Relaxed structures: Aea2 Si2CN4(100) on I4/mmm Ca4Sb2O(001)

2 cells of Si2CN4(100) on 3 of Ca4Sb2O(001), with [001] along [010]; the film is strained by +0.7% and −3.2% in the plane and +0.5% along its normal. The learned potential PET-MAD placed the film on the substrate, for up to three pairs of terminations. DFT then relaxed up to 6 Å on each side of the interface, with the rest of the substrate held and the rest of the film rigid, and the same atoms of each slab alone.

The interface (14 C, 36 Ca, 56 N, 9 O, 18 Sb and 28 Si atoms), relaxed in r2SCAN+rVV10:
161
Lattice="4.679 0 0 0 14.0369 0 0 0 56" pbc="T T F"
Ca 0 0 7.452
Ca 0 4.679 7.452
Ca 0 9.357 7.452
Sb 2.336 2.341 7.688
Sb 2.336 7.02 7.688
Sb 2.336 11.699 7.688
O 0 4.677 9.921
O 0 9.356 9.921
O 0 14.035 9.921
Ca 0.001 2.338 9.978
Ca 2.338 4.676 9.977
Ca 0.001 7.017 9.978
Ca 2.338 9.355 9.977
Ca 0.001 11.696 9.978
Ca 2.338 14.034 9.977
Sb 2.339 2.34 12.245
Sb 2.339 7.019 12.245
Sb 2.339 11.697 12.245
Ca 0 0 12.667
Ca 0 4.679 12.667
Ca 0 9.358 12.667
Ca 2.339 2.34 15.421
Ca 2.339 7.019 15.421
Ca 2.339 11.697 15.421
Sb 0 0 15.843
Sb 0 4.679 15.843
Sb 0 9.358 15.843
Ca 2.339 0 18.107
Ca 0 2.34 18.107
O 2.339 2.34 18.107
Ca 2.339 4.679 18.107
Ca 0 7.019 18.107
O 2.339 7.019 18.107
Ca 2.339 9.358 18.107
Ca 0 11.697 18.107
O 2.339 11.697 18.107
Sb 0 0 20.371
Sb 0 4.679 20.371
Sb 0 9.358 20.371
Ca 2.339 2.34 20.793
Ca 2.339 7.019 20.793
Ca 2.339 11.697 20.793
Ca 0 0 23.547
Ca 0 4.679 23.547
Ca 0 9.358 23.547
Sb 2.339 2.34 23.97
Sb 2.339 7.019 23.97
Sb 2.339 11.697 23.97
O 4.634 9.381 25.895
O 0.072 4.669 26.134
Ca 0.018 7.074 26.14
Ca 2.406 4.731 26.17
Ca 2.292 9.322 26.175
Ca 4.598 11.631 26.188
Ca 0.04 2.372 26.298
Ca 2.316 14.029 26.315
O 4.653 0 26.43
Sb 2.409 7.04 28.305
Sb 1.964 11.575 28.51
Sb 2.624 2.48 28.741
Ca 0.185 4.92 28.74
Ca 4.576 13.935 28.98
Ca 4.368 9.26 29.286
N 0.608 4.075 30.803
Si 1.935 10.597 31.021
Si 3.824 3.352 31.149
N 1.308 8.982 31.082
N 3.588 10.609 31.059
N 3.895 13.445 31.378
C 1.337 7.809 31.452
C 3.894 0.593 31.713
N 1.269 6.653 31.742
N 3.9 1.779 31.91
Si 1.407 4.928 32.002
Si 4.14 11.818 32.047
N 3.034 4.469 32.216
N 1.147 11.604 32.188
N 0.793 4.661 33.594
N 3.425 11.755 33.629
Si 3.809 4.994 33.704
Si 1.748 12.041 33.742
N 3.505 6.653 33.971
N 1.391 13.672 34.024
C 1.371 0.826 34.227
C 3.635 7.836 34.18
N 1.286 2.012 34.403
N 3.706 9.028 34.369
Si 1.553 3.647 34.768
Si 4.013 10.648 34.798
N 0.997 11.014 34.928
N 3.207 4.008 34.962
N 0.932 3.983 36.326
N 3.272 11.001 36.326
Si 3.954 3.621 36.48
Si 1.615 10.64 36.48
N 3.671 1.988 36.826
N 1.332 9.006 36.826
C 3.704 0.805 37.002
C 1.364 7.823 37.002
N 1.325 6.639 37.179
N 3.664 13.658 37.179
Si 1.614 5.008 37.525
Si 3.954 12.026 37.525
N 3.27 4.646 37.679
N 0.931 11.665 37.679
N 0.928 4.638 39.061
N 3.268 11.656 39.061
Si 3.952 5.003 39.22
Si 1.612 12.021 39.22
N 3.647 6.631 39.565
N 1.307 13.65 39.565
C 1.34 0.797 39.742
C 3.679 7.816 39.742
N 1.312 1.983 39.923
N 3.652 9.001 39.923
Si 1.609 3.615 40.261
Si 3.948 10.633 40.261
N 3.264 3.981 40.42
N 0.924 11 40.42
N 0.932 3.983 41.801
N 3.272 11.001 41.801
Si 3.954 3.621 41.956
Si 1.615 10.64 41.956
N 3.671 1.988 42.301
N 1.332 9.006 42.301
C 3.704 0.805 42.478
C 1.364 7.823 42.478
N 1.325 6.639 42.654
N 3.664 13.658 42.654
Si 1.614 5.008 43.001
Si 3.954 12.026 43.001
N 3.27 4.646 43.154
N 0.931 11.665 43.154
N 0.924 4.619 44.525
N 3.264 11.638 44.525
Si 3.95 5 44.697
Si 1.611 12.018 44.697
N 3.663 6.636 45.077
N 1.323 13.655 45.077
C 1.352 0.801 45.297
C 3.691 7.819 45.297
N 1.311 1.981 45.539
N 3.65 9 45.539
Si 1.609 3.633 45.764
Si 3.948 10.651 45.764
N 3.271 3.983 45.902
N 0.931 11.001 45.902
N 0.912 4.212 47.251
N 3.252 11.231 47.251
Si 3.929 3.921 47.538
Si 1.589 10.94 47.538
C 3.654 1.105 48.042
Si 1.81 5.419 48.036
N 1.1 6.919 48.021
C 1.315 8.124 48.042
Si 4.149 12.437 48.036
N 3.439 13.937 48.021
N 3.759 2.288 48.056
N 1.419 9.307 48.056
N 3.283 5.059 48.568
N 0.943 12.078 48.568

The strained slab of Aea2 Si2CN4(100) alone (14 C, 56 N and 28 Si atoms), relaxed in r2SCAN+rVV10:
98
Lattice="4.679 0 0 0 14.0369 0 0 0 30.72" pbc="T T F"
N 0.936 3.633 6.525
N 3.275 10.652 6.525
C 3.638 0.545 7.027
N 3.451 1.752 6.998
Si 4.139 3.255 7.033
N 1.404 6.378 7.045
C 1.298 7.564 7.026
N 1.111 8.771 6.994
Si 1.799 10.273 7.032
N 3.743 13.396 7.044
Si 1.584 4.752 7.573
Si 3.924 11.77 7.573
N 3.247 4.443 7.858
N 0.908 11.461 7.857
N 0.925 4.685 9.205
N 3.264 11.703 9.205
Si 3.941 5.029 9.343
Si 1.601 12.047 9.343
N 3.62 6.678 9.566
N 1.28 13.696 9.565
C 1.329 0.843 9.803
C 3.668 7.861 9.803
N 1.314 2.029 10.021
N 3.654 9.048 10.021
Si 1.603 3.664 10.408
Si 3.942 10.683 10.408
N 3.257 4.042 10.58
N 0.917 11.06 10.58
N 0.921 4.015 11.952
N 3.261 11.033 11.952
Si 3.943 3.653 12.106
Si 1.604 10.672 12.106
N 3.66 2.02 12.451
N 1.321 9.038 12.451
C 3.693 0.837 12.628
C 1.353 7.855 12.628
N 1.314 6.671 12.804
N 3.654 13.69 12.804
Si 1.603 5.04 13.151
Si 3.943 12.058 13.151
N 3.26 4.678 13.305
N 0.92 11.697 13.305
N 0.918 4.67 14.686
N 3.257 11.688 14.686
Si 3.941 5.035 14.846
Si 1.602 12.053 14.846
N 3.636 6.663 15.191
N 1.296 13.682 15.191
C 1.329 0.829 15.368
C 3.668 7.848 15.368
N 1.301 2.015 15.549
N 3.641 9.033 15.549
Si 1.598 3.647 15.887
Si 3.937 10.665 15.887
N 3.253 4.013 16.045
N 0.913 11.032 16.045
N 0.921 4.015 17.427
N 3.261 11.033 17.427
Si 3.943 3.653 17.581
Si 1.604 10.672 17.581
N 3.66 2.02 17.927
N 1.321 9.038 17.927
C 3.693 0.837 18.104
C 1.353 7.855 18.104
N 1.314 6.671 18.28
N 3.654 13.69 18.28
Si 1.603 5.04 18.627
Si 3.943 12.058 18.627
N 3.26 4.678 18.78
N 0.92 11.697 18.78
N 0.913 4.651 20.151
N 3.253 11.67 20.151
Si 3.939 5.032 20.323
Si 1.6 12.05 20.323
N 3.652 6.668 20.702
N 1.312 13.687 20.702
C 1.341 0.833 20.923
C 3.68 7.852 20.923
N 1.3 2.013 21.164
N 3.64 9.032 21.164
Si 1.598 3.665 21.39
Si 3.937 10.683 21.39
N 3.26 4.015 21.528
N 0.92 11.033 21.528
N 0.902 4.244 22.877
N 3.241 11.263 22.877
Si 3.918 3.954 23.164
Si 1.579 10.972 23.164
N 1.089 6.951 23.646
N 3.428 13.969 23.646
C 3.643 1.137 23.668
N 3.748 2.32 23.682
Si 1.799 5.451 23.662
C 1.304 8.156 23.668
N 1.409 9.339 23.682
Si 4.139 12.469 23.662
N 3.272 5.091 24.194
N 0.933 12.11 24.194
